Relaxed surfaces of SrVO3 (Pm-3m)

Miller indices refer to the conventional cell with roughly a = 3.8 Å. A slab's termination, or an adsorbate's site, needn't be the most stable one. Unless it was free, the lattice is the bulk crystal's, which may come from another functional.

A (211) slab (21 O, 7 Sr and 7 V atoms, net moment 7 μB), relaxed in r2SCAN with the first 15 atoms held:
35
Lattice="5.4316 0 0 0 6.6524 0 0 0 25.5918" pbc="T T F"
O 1.358 1.109 10.836
O 4.074 1.109 10.836
V 2.716 0 11.62
O 0 3.326 11.62
Sr 2.716 3.326 11.62
O 1.358 5.544 12.404
O 4.074 5.544 12.404
Sr 0 1.109 13.188
O 2.716 1.109 13.188
V 0 4.435 13.188
O 1.358 3.326 13.972
O 4.074 3.326 13.972
V 2.716 2.217 14.756
O 0 5.544 14.756
Sr 2.716 5.544 14.756
O 1.443 5.395 7.783
O 3.989 5.395 7.783
Sr 2.716 1.085 8.502
V 2.716 4.651 8.522
O 0 1.09 8.58
O 1.394 3.207 9.247
O 4.037 3.207 9.247
V 0 2.221 9.824
Sr 0 5.539 9.96
O 2.716 5.499 10.077
O 1.388 1.105 15.589
O 4.043 1.105 15.589
Sr 0 3.355 16.184
V 0 0.158 16.504
O 2.716 3.29 16.503
O 1.313 5.592 17.364
O 4.118 5.592 17.364
Sr 2.716 1.176 17.783
O 0 1.36 17.816
V 2.716 4.619 17.76
